Relaxed structures from a DFT study of an adlayer of C2H5 on Al/Rh-terminated RhAl(110)

They can include metastable forms and reference structures, such as a clean host or a free molecule. Learned potentials proposed many of the starting structures, and made any amorphous part.

A slab (Al32C12H30Rh32), relaxed in rev-vdW-DF2 with the first 32 atoms held:
106
Lattice="10.3569 0 0 -3.4523 9.7646 0 0 0 25" pbc="T T F"
Rh 0.863 1.221 6
Al 3.452 1.221 6
Rh 6.042 1.221 6
Al 8.631 1.221 6
Al 0 3.662 6
Rh 2.589 3.662 6
Al 5.178 3.662 6
Rh 7.768 3.662 6
Rh -0.863 6.103 6
Al 1.726 6.103 6
Rh 4.315 6.103 6
Al 6.905 6.103 6
Al -1.726 8.544 6
Rh 0.863 8.544 6
Al 3.452 8.544 6
Rh 6.042 8.544 6
Al 0 0 8.114
Rh 2.589 0 8.114
Al 5.178 0 8.114
Rh 7.768 0 8.114
Rh -0.863 2.441 8.114
Al 1.726 2.441 8.114
Rh 4.315 2.441 8.114
Al 6.905 2.441 8.114
Al -1.726 4.882 8.114
Rh 0.863 4.882 8.114
Al 3.452 4.882 8.114
Rh 6.042 4.882 8.114
Rh -2.589 7.324 8.114
Al 0 7.324 8.114
Rh 2.589 7.324 8.114
Al 5.179 7.324 8.114
Rh 0.864 1.222 10.179
Al 3.457 1.22 10.25
Rh 6.048 1.223 10.183
Al 8.631 1.216 10.232
Rh 2.568 3.677 10.195
Rh 7.756 3.672 10.194
Rh -0.865 6.104 10.206
Rh 4.306 6.104 10.178
Rh 0.871 8.534 10.194
Al 3.453 8.537 10.246
Rh 6.062 8.529 10.172
Al -0.01 3.65 10.3
Al 5.177 3.665 10.255
Al 1.723 6.096 10.304
Al 6.907 6.091 10.289
Al -1.707 8.54 10.287
Rh 4.343 2.426 12.233
Rh 4.349 9.719 12.211
Rh 9.474 2.293 12.327
Al 5.215 7.29 12.312
Al -3.389 9.725 12.324
Rh 2.682 0.038 12.367
Al 1.703 2.408 12.368
Al 6.951 2.435 12.409
Rh 0.877 4.829 12.409
Rh 6.026 4.799 12.366
Al 3.47 4.885 12.381
Al 8.635 4.862 12.367
Rh -2.55 7.306 12.366
Al 0.036 7.322 12.388
Rh 2.648 7.335 12.396
Al 1.766 9.741 12.373
C 8.47 2.297 14.319
H 7.407 2.619 14.414
C 5.186 4.941 14.431
C 7.102 7.855 14.377
C 2.399 0.554 14.496
H 4.079 4.856 14.524
C 0.33 5.09 14.512
H 6.018 7.701 14.543
C 2.864 7.382 14.576
H -3.128 8.933 14.571
H 1.38 0.934 14.684
H -0.755 4.983 14.683
H 5.378 5.981 14.723
H 8.122 0.175 14.778
H 3.42 2.476 14.759
H 8.994 3.152 14.77
H 0.555 6.131 14.788
H 3.919 7.542 14.839
H 2.617 6.36 14.888
H -1.018 9.311 14.932
H 0.955 8.324 15.136
H 4.409 1.071 15.176
C 8.603 1.067 15.218
C 3.388 1.469 15.207
H 2.356 9.413 15.168
H 5.572 2.97 15.332
H 0.83 3.092 15.25
H 7.733 6.011 15.349
H 9.657 0.812 15.398
H 2.157 4.259 15.387
H -1.412 7.298 15.408
C 2.031 8.379 15.367
C 5.755 4.036 15.521
C 1.064 4.148 15.457
C -2.492 7.095 15.455
H 6.839 4.173 15.642
H 8.134 1.248 16.204
H 3.116 1.601 16.273
H 5.287 4.28 16.494
H 0.785 4.353 16.509
H 7.513 7.384 16.464
H 2.143 8.21 16.456

A slab (Al32C14H35Rh32), relaxed in rev-vdW-DF2 with the first 32 atoms held:
113
Lattice="10.3569 0 0 -3.4523 9.7646 0 0 0 25" pbc="T T F"
Rh 0.863 1.221 6
Al 3.452 1.221 6
Rh 6.042 1.221 6
Al 8.631 1.221 6
Al 0 3.662 6
Rh 2.589 3.662 6
Al 5.178 3.662 6
Rh 7.768 3.662 6
Rh -0.863 6.103 6
Al 1.726 6.103 6
Rh 4.315 6.103 6
Al 6.905 6.103 6
Al -1.726 8.544 6
Rh 0.863 8.544 6
Al 3.452 8.544 6
Rh 6.042 8.544 6
Al 0 0 8.114
Rh 2.589 0 8.114
Al 5.178 0 8.114
Rh 7.768 0 8.114
Rh -0.863 2.441 8.114
Al 1.726 2.441 8.114
Rh 4.315 2.441 8.114
Al 6.905 2.441 8.114
Al -1.726 4.882 8.114
Rh 0.863 4.882 8.114
Al 3.452 4.882 8.114
Rh 6.042 4.882 8.114
Rh -2.589 7.324 8.114
Al 0 7.324 8.114
Rh 2.589 7.324 8.114
Al 5.179 7.324 8.114
Rh 0.87 1.217 10.192
Al 3.45 1.219 10.25
Rh 6.05 1.214 10.183
Rh 2.573 3.673 10.184
Al 5.175 3.659 10.235
Rh 7.778 3.66 10.173
Rh -0.872 6.109 10.204
Rh 4.318 6.107 10.182
Rh 0.865 8.541 10.18
Rh 6.039 8.545 10.208
Al 8.633 1.202 10.274
Al 0.004 3.673 10.273
Al 1.711 6.098 10.273
Al 6.899 6.098 10.293
Al -1.719 8.556 10.316
Al 3.464 8.551 10.275
Rh 4.301 2.446 12.211
Rh -0.848 2.442 12.348
Al 6.94 2.429 12.294
Al 3.438 4.906 12.324
Rh 2.585 7.316 12.347
Al 1.736 9.748 12.331
Rh 2.64 0.059 12.417
Al 1.715 2.445 12.365
Rh 5.988 4.805 12.368
Rh 0.835 4.894 12.37
Al 8.614 4.877 12.366
Al -0.013 7.332 12.362
Al 5.178 7.306 12.379
Rh 7.765 7.289 12.412
Rh 4.333 9.748 12.358
Al -3.441 9.757 12.375
C 6.787 0.712 14.234
H 5.702 0.464 14.295
H 6.707 1.82 14.274
C 1.758 4.278 14.317
H 1.951 3.186 14.388
H 2.794 4.666 14.352
C 9.397 2.579 14.499
H 4.711 2.69 14.523
C 6.15 4.362 14.507
C 2.37 7.399 14.498
C 7.317 7.46 14.542
C -0.526 9.56 14.602
H 7.157 3.981 14.727
H 1.505 6.779 14.747
H 6.305 7.085 14.74
H 0.03 8.624 14.748
H 8.353 2.431 14.78
H -0.719 3.611 14.763
H 2.092 8.42 14.775
H 7.281 8.522 14.824
H -1.572 9.332 14.801
H 6.115 5.366 14.941
H 10.033 0.572 15.062
H 0.978 1.753 15.116
H 3.891 5.94 15.112
H 4.443 7.61 15.128
C 5.119 3.474 15.19
H 8.322 5.647 15.243
C -0.094 1.62 15.299
C 3.574 6.969 15.319
H -1.033 7.107 15.334
C -2.057 6.727 15.446
H 4.25 4.044 15.549
H 4.871 9.539 15.539
C 7.372 0.308 15.607
H 2.981 1.782 15.566
H 0.242 5.345 15.551
C 3.406 0.774 15.662
H 4.496 0.887 15.699
C 1.116 4.691 15.662
H 5.542 2.955 16.07
H 7.54 1.196 16.235
H 0.797 3.81 16.234
H 3.221 9.428 16.156
H 1.846 5.222 16.291
H -0.26 1.744 16.389
H 3.361 7.032 16.407
H -2.335 6.852 16.512
H 3.099 0.391 16.655

A slab (Al32C14H35Rh32), relaxed in rev-vdW-DF2 with the first 32 atoms held:
113
Lattice="10.3569 0 0 -3.4523 9.7646 0 0 0 25" pbc="T T F"
Rh 0.863 1.221 6
Al 3.452 1.221 6
Rh 6.042 1.221 6
Al 8.631 1.221 6
Al 0 3.662 6
Rh 2.589 3.662 6
Al 5.178 3.662 6
Rh 7.768 3.662 6
Rh -0.863 6.103 6
Al 1.726 6.103 6
Rh 4.315 6.103 6
Al 6.905 6.103 6
Al -1.726 8.544 6
Rh 0.863 8.544 6
Al 3.452 8.544 6
Rh 6.042 8.544 6
Al 0 0 8.114
Rh 2.589 0 8.114
Al 5.178 0 8.114
Rh 7.768 0 8.114
Rh -0.863 2.441 8.114
Al 1.726 2.441 8.114
Rh 4.315 2.441 8.114
Al 6.905 2.441 8.114
Al -1.726 4.882 8.114
Rh 0.863 4.882 8.114
Al 3.452 4.882 8.114
Rh 6.042 4.882 8.114
Rh -2.589 7.324 8.114
Al 0 7.324 8.114
Rh 2.589 7.324 8.114
Al 5.179 7.324 8.114
Rh 0.848 1.221 10.186
Al 3.449 1.219 10.235
Rh 6.049 1.212 10.184
Rh 2.574 3.67 10.175
Rh 7.765 3.668 10.18
Rh -0.857 6.102 10.196
Rh 4.326 6.098 10.19
Rh 0.861 8.534 10.172
Rh 6.052 8.541 10.223
Al 8.631 1.207 10.284
Al -0.005 3.675 10.271
Al 5.178 3.664 10.255
Al 1.718 6.09 10.268
Al 6.899 6.104 10.314
Al 3.476 8.546 10.271
Al -1.725 8.554 10.298
Rh 4.29 2.454 12.21
Al 6.916 2.437 12.311
Al 1.676 2.472 12.302
Al -1.734 4.906 12.335
Al 3.454 4.893 12.349
Rh 2.596 7.307 12.332
Al 1.762 9.724 12.293
Al 0.027 0.025 12.424
Rh 2.683 0.105 12.378
Rh -0.861 2.458 12.365
Rh 6.014 4.82 12.425
Rh 0.835 4.91 12.368
Al 5.187 7.309 12.405
Rh -2.575 7.369 12.411
Al -0.009 7.358 12.369
Rh 4.331 9.754 12.363
C 6.711 0.711 14.206
H 6.596 1.818 14.245
H 5.627 0.446 14.261
C 3.045 0.892 14.423
H 3.766 1.739 14.353
C 1.641 4.384 14.387
H 2.682 4.744 14.438
C 9.203 2.74 14.501
H 1.767 3.294 14.504
C -1.938 7.079 14.489
C 2.533 7.376 14.482
C 6.199 4.63 14.617
H 2.103 1.364 14.718
H 8.138 2.612 14.709
H -0.938 3.791 14.723
H -1.967 6.007 14.736
H -0.892 7.39 14.661
H 2.358 8.424 14.703
H 7.248 4.386 14.83
H 1.627 6.842 14.767
H 6.074 5.683 14.882
H 4.623 7.462 15.054
H 9.891 0.792 15.21
H 3.936 5.843 15.183
H 4.247 3.874 15.34
C 3.709 6.906 15.308
H -2.764 8.925 15.296
H 0.791 9.017 15.332
H 6.481 7.553 15.377
C -0.366 1.856 15.452
H 0.703 2.092 15.466
H 5.543 2.697 15.456
C 5.325 3.771 15.527
H 0.174 5.663 15.48
C 7.536 7.841 15.465
H 4.739 9.462 15.514
C 7.292 0.315 15.584
C 0.021 9.756 15.584
C 0.939 4.896 15.666
H -0.83 9.198 15.987
H 7.549 1.211 16.165
H 0.452 4.08 16.212
H 3.102 9.524 16.18
H 3.87 0.61 16.412
H 1.678 5.331 16.359
H 3.526 7.072 16.39
H 9.634 1.986 16.494
H -2.518 7.644 16.513
H 5.5 4.058 16.582

A slab (Al32C14H35Rh32), relaxed in rev-vdW-DF2 with the first 32 atoms held:
113
Lattice="10.3569 0 0 -3.4523 9.7646 0 0 0 25" pbc="T T F"
Rh 0.863 1.221 6
Al 3.452 1.221 6
Rh 6.042 1.221 6
Al 8.631 1.221 6
Al 0 3.662 6
Rh 2.589 3.662 6
Al 5.178 3.662 6
Rh 7.768 3.662 6
Rh -0.863 6.103 6
Al 1.726 6.103 6
Rh 4.315 6.103 6
Al 6.905 6.103 6
Al -1.726 8.544 6
Rh 0.863 8.544 6
Al 3.452 8.544 6
Rh 6.042 8.544 6
Al 0 0 8.114
Rh 2.589 0 8.114
Al 5.178 0 8.114
Rh 7.768 0 8.114
Rh -0.863 2.441 8.114
Al 1.726 2.441 8.114
Rh 4.315 2.441 8.114
Al 6.905 2.441 8.114
Al -1.726 4.882 8.114
Rh 0.863 4.882 8.114
Al 3.452 4.882 8.114
Rh 6.042 4.882 8.114
Rh -2.589 7.324 8.114
Al 0 7.324 8.114
Rh 2.589 7.324 8.114
Al 5.179 7.324 8.114
Rh 0.896 1.199 10.165
Rh 6.044 1.227 10.217
Al 8.635 1.228 10.249
Rh 7.8 3.616 10.197
Rh 2.57 3.687 10.236
Al 5.173 3.652 10.237
Rh -0.88 6.126 10.172
Rh 4.283 6.103 10.209
Al 6.899 6.09 10.226
Rh 6.053 8.538 10.165
Rh 0.853 8.553 10.188
Al 3.453 8.556 10.226
Al 3.463 1.223 10.273
Al 0.019 3.674 10.252
Al 1.741 6.12 10.285
Al -1.726 8.535 10.278
Rh 6.075 4.841 12.172
Rh 4.379 9.759 12.213
Rh 4.362 2.42 12.252
Rh -0.785 2.465 12.303
Al -1.711 4.866 12.287
Rh 0.896 4.94 12.321
Rh 7.73 7.229 12.33
Al -0.001 7.297 12.323
Al 5.213 7.295 12.335
Rh 2.691 7.429 12.32
Al -3.423 9.761 12.302
Al 1.724 2.4 12.355
Rh -0.871 9.733 12.391
Al 1.721 9.758 12.397
Al 3.464 4.951 12.653
Al 6.948 2.375 12.799
C 0.121 5.689 14.28
H -0.198 6.758 14.339
C 2.325 8.436 14.281
C 0.018 2.393 14.357
H 4.349 3.092 14.413
H 5.779 6.857 14.422
C 6.793 7.312 14.364
H 1.717 9.371 14.386
H 1.119 2.453 14.495
C 3.8 4.064 14.482
H -0.856 5.201 14.454
H 6.551 4.048 14.563
H 6.606 8.371 14.589
C -0.851 9.472 14.568
C 7.04 3.064 14.724
H -0.334 3.365 14.71
H 2.764 3.764 14.7
H 1.654 7.699 14.736
H 4.212 9.432 14.739
H 8.106 3.315 14.833
H -0.28 8.556 14.77
H -1.884 9.222 14.823
H -0.089 0.312 15.034
C 3.544 8.665 15.17
H 4.161 1.045 15.316
H 8.786 1.238 15.281
C 9.877 1.304 15.292
H 4.144 7.756 15.286
C 3.117 0.774 15.52
H 2.538 1.705 15.491
C 0.971 5.46 15.527
H 7.68 5.62 15.452
H 1.943 5.958 15.463
C 7.558 6.707 15.541
H 5.411 5.047 15.624
H 1.159 4.395 15.712
C 4.334 4.856 15.681
H -1.802 7.154 15.656
H 3.843 5.834 15.768
H 5.442 2.308 16.027
C 6.53 2.446 16.023
H 6.98 1.462 16.218
H 3.243 9.002 16.18
H -0.161 1.506 16.333
H 0.447 5.853 16.418
H 7.009 6.902 16.482
H 3.076 0.4 16.562
H 4.152 4.317 16.628
H 6.773 3.086 16.891

A slab (Al32C14H35Rh32), relaxed in rev-vdW-DF2 with the first 32 atoms held:
113
Lattice="10.3569 0 0 -3.4523 9.7646 0 0 0 25" pbc="T T F"
Rh 0.863 1.221 6
Al 3.452 1.221 6
Rh 6.042 1.221 6
Al 8.631 1.221 6
Al 0 3.662 6
Rh 2.589 3.662 6
Al 5.178 3.662 6
Rh 7.768 3.662 6
Rh -0.863 6.103 6
Al 1.726 6.103 6
Rh 4.315 6.103 6
Al 6.905 6.103 6
Al -1.726 8.544 6
Rh 0.863 8.544 6
Al 3.452 8.544 6
Rh 6.042 8.544 6
Al 0 0 8.114
Rh 2.589 0 8.114
Al 5.178 0 8.114
Rh 7.768 0 8.114
Rh -0.863 2.441 8.114
Al 1.726 2.441 8.114
Rh 4.315 2.441 8.114
Al 6.905 2.441 8.114
Al -1.726 4.882 8.114
Rh 0.863 4.882 8.114
Al 3.452 4.882 8.114
Rh 6.042 4.882 8.114
Rh -2.589 7.324 8.114
Al 0 7.324 8.114
Rh 2.589 7.324 8.114
Al 5.179 7.324 8.114
Rh 0.869 1.21 10.187
Al 3.446 1.232 10.24
Rh 6.068 1.233 10.2
Rh 7.79 3.626 10.2
Rh 2.588 3.675 10.195
Al 5.186 3.663 10.221
Rh -0.881 6.137 10.217
Al 1.719 6.102 10.232
Rh 4.314 6.088 10.196
Al 6.907 6.111 10.242
Rh 0.828 8.542 10.184
Al 3.452 8.539 10.22
Rh 6.041 8.558 10.174
Al 8.627 1.214 10.29
Al 0.003 3.66 10.251
Al -1.722 8.547 10.307
Al 5.156 0.007 12.24
Rh 4.288 2.502 12.203
Rh 0.891 4.871 12.224
Rh 6.028 4.897 12.192
Rh 2.574 7.334 12.17
Al 8.616 4.871 12.3
Al 5.205 7.307 12.337
Rh 4.26 9.642 12.346
Rh 2.626 0.096 12.367
Rh 9.474 2.409 12.37
Al 1.709 2.461 12.373
Rh 7.743 7.341 12.387
Al 6.902 9.763 12.358
Al 6.951 2.368 12.617
Al -0.029 7.363 12.685
Al 3.421 4.897 12.754
H 4.846 2.904 14.225
H 6.017 4.206 14.168
C 5.959 3.085 14.274
H 0.979 5.467 14.27
C 3.341 0.201 14.45
H 2.676 8.588 14.406
C 3.513 9.314 14.403
H 4.281 0.773 14.538
C 9.502 2.013 14.516
C 0.316 6.357 14.468
H -0.677 5.914 14.613
C -2.662 7.545 14.568
H 6.517 0.499 14.725
H -0.218 1.137 14.704
C 3.584 5.377 14.731
H 8.488 1.692 14.771
H 4.655 5.608 14.833
H 3.088 6.359 14.822
H -1.649 7.883 14.803
H 7.034 8.386 14.816
H 0.145 8.948 14.766
H 2.097 1.841 15.198
H 0.591 3.497 15.181
H 7.856 5.44 15.198
H 4.893 7.837 15.238
C 2.35 0.799 15.439
C -0.411 3.133 15.433
H -1.082 4.001 15.386
H 6.253 6.134 15.418
H 1.415 0.226 15.487
C 7.325 6.368 15.456
C 4.513 8.844 15.453
H 5.372 9.519 15.554
C 6.342 2.833 15.749
H 3.583 3.466 15.812
C 0.745 6.928 15.831
H 1.666 7.527 15.797
H 7.408 3.006 15.933
H 2.067 4.356 15.938
C 3.156 4.476 15.888
H 6.112 1.803 16.062
H -0.048 7.572 16.241
H 5.779 3.506 16.417
H 4.024 8.798 16.447
H 2.781 0.798 16.46
H -0.388 2.788 16.486
H 7.565 6.595 16.514
H 0.907 6.121 16.565
H 3.473 4.891 16.862

A slab (Al32C16H40Rh32), relaxed in rev-vdW-DF2 with the first 32 atoms held:
120
Lattice="10.3569 0 0 -3.4523 9.7646 0 0 0 25" pbc="T T F"
Rh 0.863 1.221 6
Al 3.452 1.221 6
Rh 6.042 1.221 6
Al 8.631 1.221 6
Al 0 3.662 6
Rh 2.589 3.662 6
Al 5.178 3.662 6
Rh 7.768 3.662 6
Rh -0.863 6.103 6
Al 1.726 6.103 6
Rh 4.315 6.103 6
Al 6.905 6.103 6
Al -1.726 8.544 6
Rh 0.863 8.544 6
Al 3.452 8.544 6
Rh 6.042 8.544 6
Al 0 0 8.114
Rh 2.589 0 8.114
Al 5.178 0 8.114
Rh 7.768 0 8.114
Rh -0.863 2.441 8.114
Al 1.726 2.441 8.114
Rh 4.315 2.441 8.114
Al 6.905 2.441 8.114
Al -1.726 4.882 8.114
Rh 0.863 4.882 8.114
Al 3.452 4.882 8.114
Rh 6.042 4.882 8.114
Rh -2.589 7.324 8.114
Al 0 7.324 8.114
Rh 2.589 7.324 8.114
Al 5.179 7.324 8.114
Rh 0.893 1.2 10.18
Rh 6.012 1.24 10.197
Rh 7.798 3.642 10.18
Rh 2.56 3.681 10.197
Rh -0.892 6.123 10.197
Rh 4.345 6.083 10.18
Rh 0.893 8.524 10.18
Rh 6.012 8.564 10.197
Al 3.462 1.224 10.272
Al 8.63 1.21 10.274
Al 0.01 3.666 10.272
Al 5.178 3.651 10.274
Al 1.726 6.092 10.274
Al 6.914 6.107 10.272
Al -1.727 8.533 10.274
Al 3.462 8.548 10.272
Al 1.755 2.416 12.345
Rh 4.312 2.437 12.34
Al 6.937 2.425 12.331
Al -1.698 4.857 12.345
Rh 0.859 4.878 12.34
Al 3.485 4.866 12.331
Al 0.033 7.308 12.331
Al 5.207 7.298 12.345
Rh 7.764 7.32 12.34
Al -3.42 9.749 12.331
Al 1.755 9.74 12.345
Rh 4.312 9.761 12.34
Rh -0.775 2.385 12.367
Rh 6.129 4.826 12.367
Rh 2.677 7.267 12.367
Rh -0.775 9.708 12.367
C 6.821 0.675 14.281
H 6.725 1.784 14.332
C 3.369 3.116 14.281
H 3.272 4.225 14.332
C -0.084 5.557 14.281
H -0.181 6.666 14.332
C 6.821 7.998 14.281
H 6.725 9.107 14.332
H 5.742 0.421 14.379
H 2.289 2.862 14.379
H -1.163 5.304 14.379
H 5.741 7.745 14.379
C -0.851 2.41 14.536
C 6.053 4.851 14.536
C 2.601 7.292 14.536
C -0.851 9.733 14.536
H 2.474 1.028 14.729
H 8.54 1.947 14.679
H -0.978 3.469 14.729
H 5.088 4.388 14.679
H 5.927 5.91 14.729
H 1.635 6.83 14.679
H 2.474 8.352 14.729
H -1.817 9.271 14.679
H 0.245 0.759 15.501
H 5.077 2.342 15.473
H 7.149 3.2 15.5
H 1.624 4.782 15.473
H 3.697 5.641 15.5
H -1.828 7.224 15.473
H 0.245 8.082 15.5
H 5.077 9.665 15.473
C 7.494 0.235 15.601
C 0.082 1.839 15.587
H 1.069 2.316 15.62
C 4.041 2.676 15.601
C 6.987 4.28 15.587
H 7.974 4.757 15.62
C 0.589 5.117 15.601
C 3.534 6.721 15.586
H 4.521 7.198 15.619
C 7.493 7.558 15.601
C 0.082 9.162 15.586
H 1.069 9.64 15.619
H 3.491 1.858 16.076
H 0.039 4.299 16.077
H 6.943 6.74 16.077
H 3.491 9.181 16.077
H 7.505 1.064 16.329
H 4.052 3.505 16.329
H 0.601 5.947 16.329
H -2.852 8.388 16.329
H -0.372 2.005 16.586
H 6.533 4.446 16.586
H 3.081 6.887 16.586
H -0.371 9.328 16.586

A slab (Al32C16H40Rh32), relaxed in rev-vdW-DF2 with the first 32 atoms held:
120
Lattice="10.3569 0 0 -3.4523 9.7646 0 0 0 25" pbc="T T F"
Rh 0.863 1.221 6
Al 3.452 1.221 6
Rh 6.042 1.221 6
Al 8.631 1.221 6
Al 0 3.662 6
Rh 2.589 3.662 6
Al 5.178 3.662 6
Rh 7.768 3.662 6
Rh -0.863 6.103 6
Al 1.726 6.103 6
Rh 4.315 6.103 6
Al 6.905 6.103 6
Al -1.726 8.544 6
Rh 0.863 8.544 6
Al 3.452 8.544 6
Rh 6.042 8.544 6
Al 0 0 8.114
Rh 2.589 0 8.114
Al 5.178 0 8.114
Rh 7.768 0 8.114
Rh -0.863 2.441 8.114
Al 1.726 2.441 8.114
Rh 4.315 2.441 8.114
Al 6.905 2.441 8.114
Al -1.726 4.882 8.114
Rh 0.863 4.882 8.114
Al 3.452 4.882 8.114
Rh 6.042 4.882 8.114
Rh -2.589 7.324 8.114
Al 0 7.324 8.114
Rh 2.589 7.324 8.114
Al 5.179 7.324 8.114
Rh 0.868 1.217 10.192
Rh 6.018 1.237 10.209
Rh 2.587 3.663 10.176
Rh 7.763 3.662 10.174
Rh -0.862 6.102 10.183
Rh 4.32 6.1 10.192
Rh 0.861 8.548 10.174
Rh 6.048 8.54 10.198
Al 3.446 1.224 10.284
Al 8.628 1.204 10.277
Al 0.001 3.666 10.259
Al 5.173 3.667 10.284
Al 1.723 6.101 10.26
Al 6.904 6.102 10.29
Al -1.726 8.545 10.291
Al 3.468 8.552 10.277
Rh -0.822 2.433 12.341
Al 6.94 2.447 12.313
Al 1.722 2.451 12.342
Rh 0.816 4.915 12.339
Al 3.442 4.883 12.342
Al 8.625 4.878 12.344
Al 0.002 7.331 12.344
Rh 2.611 7.287 12.341
Al 1.733 9.729 12.313
Rh 4.247 2.489 12.38
Rh 6.086 4.846 12.402
Al 5.184 7.323 12.385
Rh 7.749 7.336 12.394
Rh -0.814 9.735 12.402
Rh 4.345 9.743 12.362
Al -3.45 9.76 12.385
C 6.836 0.658 14.219
H 5.759 0.391 14.26
H 6.729 1.762 14.26
C 1.462 4.458 14.382
C 9.23 2.719 14.464
H 1.524 3.365 14.466
H 2.513 4.765 14.465
C -2.141 7.007 14.508
C 2.239 7.479 14.464
C 2.363 0.129 14.577
H 4.323 1.36 14.645
C 4.318 2.44 14.607
H 5.338 2.794 14.645
C 5.845 5.052 14.577
H 8.246 5.923 14.643
H -1.109 7.341 14.643
H 2.293 1.208 14.694
H 8.168 2.597 14.669
H -0.917 3.769 14.677
H 4.805 4.758 14.693
H 5.875 6.131 14.712
H 1.319 6.931 14.677
H 1.999 8.52 14.669
H -2.096 9.505 14.712
H 9.894 0.778 15.221
H 4.291 7.5 15.219
H 6.499 8.223 15.23
C -0.341 1.848 15.424
H 0.733 2.053 15.406
H 3.488 5.946 15.403
C 3.323 7.028 15.423
H -0.142 5.596 15.45
C 7.374 0.278 15.614
C 0.739 4.969 15.647
C 7.34 7.626 15.616
H 4.814 9.411 15.596
H 4.249 0.003 15.745
H 6.594 3.316 15.744
C 6.632 4.414 15.719
C -0.224 9.364 15.719
H 7.693 4.691 15.761
H -0.131 8.272 15.76
C 3.626 2.929 15.874
H 2.599 2.571 16.018
H 3.619 4.017 16.017
H 7.622 1.18 16.189
H 3.154 9.506 16.189
H 0.406 4.129 16.274
H 1.422 5.56 16.276
H 6.914 6.855 16.272
H -2.431 8.283 16.273
H -0.677 2.021 16.467
H 3.049 7.285 16.467
H 4.209 2.518 16.723
H 6.18 4.746 16.675
H -0.689 9.679 16.675

A slab (Al32C16H40Rh32), relaxed in rev-vdW-DF2 with the first 32 atoms held:
120
Lattice="10.3569 0 0 -3.4523 9.7646 0 0 0 25" pbc="T T F"
Rh 0.863 1.221 6
Al 3.452 1.221 6
Rh 6.042 1.221 6
Al 8.631 1.221 6
Al 0 3.662 6
Rh 2.589 3.662 6
Al 5.178 3.662 6
Rh 7.768 3.662 6
Rh -0.863 6.103 6
Al 1.726 6.103 6
Rh 4.315 6.103 6
Al 6.905 6.103 6
Al -1.726 8.544 6
Rh 0.863 8.544 6
Al 3.452 8.544 6
Rh 6.042 8.544 6
Al 0 0 8.114
Rh 2.589 0 8.114
Al 5.178 0 8.114
Rh 7.768 0 8.114
Rh -0.863 2.441 8.114
Al 1.726 2.441 8.114
Rh 4.315 2.441 8.114
Al 6.905 2.441 8.114
Al -1.726 4.882 8.114
Rh 0.863 4.882 8.114
Al 3.452 4.882 8.114
Rh 6.042 4.882 8.114
Rh -2.589 7.324 8.114
Al 0 7.324 8.114
Rh 2.589 7.324 8.114
Al 5.179 7.324 8.114
Rh 0.885 1.206 10.183
Rh 6.017 1.238 10.172
Rh 7.793 3.647 10.181
Rh 2.574 3.672 10.195
Rh -0.883 6.117 10.209
Rh 4.336 6.088 10.181
Rh 0.887 8.525 10.182
Rh 6.012 8.565 10.198
Al 3.448 1.208 10.264
Al 8.628 1.212 10.273
Al 0.016 3.664 10.291
Al 5.188 3.669 10.26
Al 1.729 6.087 10.29
Al 6.914 6.111 10.28
Al -1.728 8.533 10.283
Al 3.46 8.549 10.271
Rh 7.76 0.002 12.335
Rh 4.306 2.449 12.319
Al 6.926 2.428 12.318
Al -1.704 4.857 12.344
Al 0.031 7.311 12.343
Al 5.203 7.293 12.338
Rh 7.761 7.325 12.346
Al 1.748 9.748 12.32
Al -3.416 9.754 12.335
Rh -0.801 2.373 12.38
Al 1.742 2.421 12.363
Rh 6.118 4.831 12.376
Rh 0.875 4.874 12.379
Al 3.476 4.873 12.36
Rh 2.678 7.286 12.377
Rh -0.786 9.71 12.386
C 6.775 0.687 14.226
H 5.697 0.42 14.291
H 6.659 1.792 14.288
C -0.088 5.551 14.318
H 5.687 7.79 14.338
C 6.771 8.036 14.266
H 6.672 9.144 14.318
H -1.17 5.288 14.364
H -0.186 6.66 14.371
C 4.209 2.504 14.466
C 5.958 4.995 14.535
C 2.576 7.386 14.55
C 9.404 2.43 14.551
C -0.96 9.753 14.56
H 8.354 2.209 14.691
H -0.845 3.494 14.716
H 4.934 4.695 14.728
H 5.986 6.062 14.689
H 1.627 6.886 14.688
H 2.387 8.442 14.699
H -1.929 9.302 14.695
H 2.365 1.048 14.764
H 4.161 1.466 14.771
H 2.098 2.93 14.818
H 5.171 2.886 14.793
H 3.087 4.343 14.847
C 3.096 3.279 15.124
H 7.892 4.697 15.546
H -1.985 7.067 15.47
H 4.83 9.421 15.495
C 7.378 0.265 15.583
H 10.091 0.614 15.603
C -0.181 1.705 15.64
H 6.874 3.256 15.553
C 6.852 4.354 15.583
H 4.503 7.385 15.636
C 7.417 7.59 15.603
H 0.077 8.08 15.56
C -0.042 9.169 15.622
H 0.968 9.601 15.645
H 0.885 1.94 15.675
C 0.493 5.126 15.677
H 3.669 5.837 15.68
C 3.513 6.919 15.651
H 0.525 4.043 15.808
H 1.507 5.494 15.846
H 7.634 1.145 16.189
H 3.14 3.227 16.233
H 6.753 6.921 16.166
H 3.201 9.454 16.174
H -2.752 8.453 16.26
H -0.139 5.532 16.49
H -0.599 2.006 16.623
H 6.468 4.62 16.59
H 3.065 7.196 16.628
H -0.482 9.381 16.618
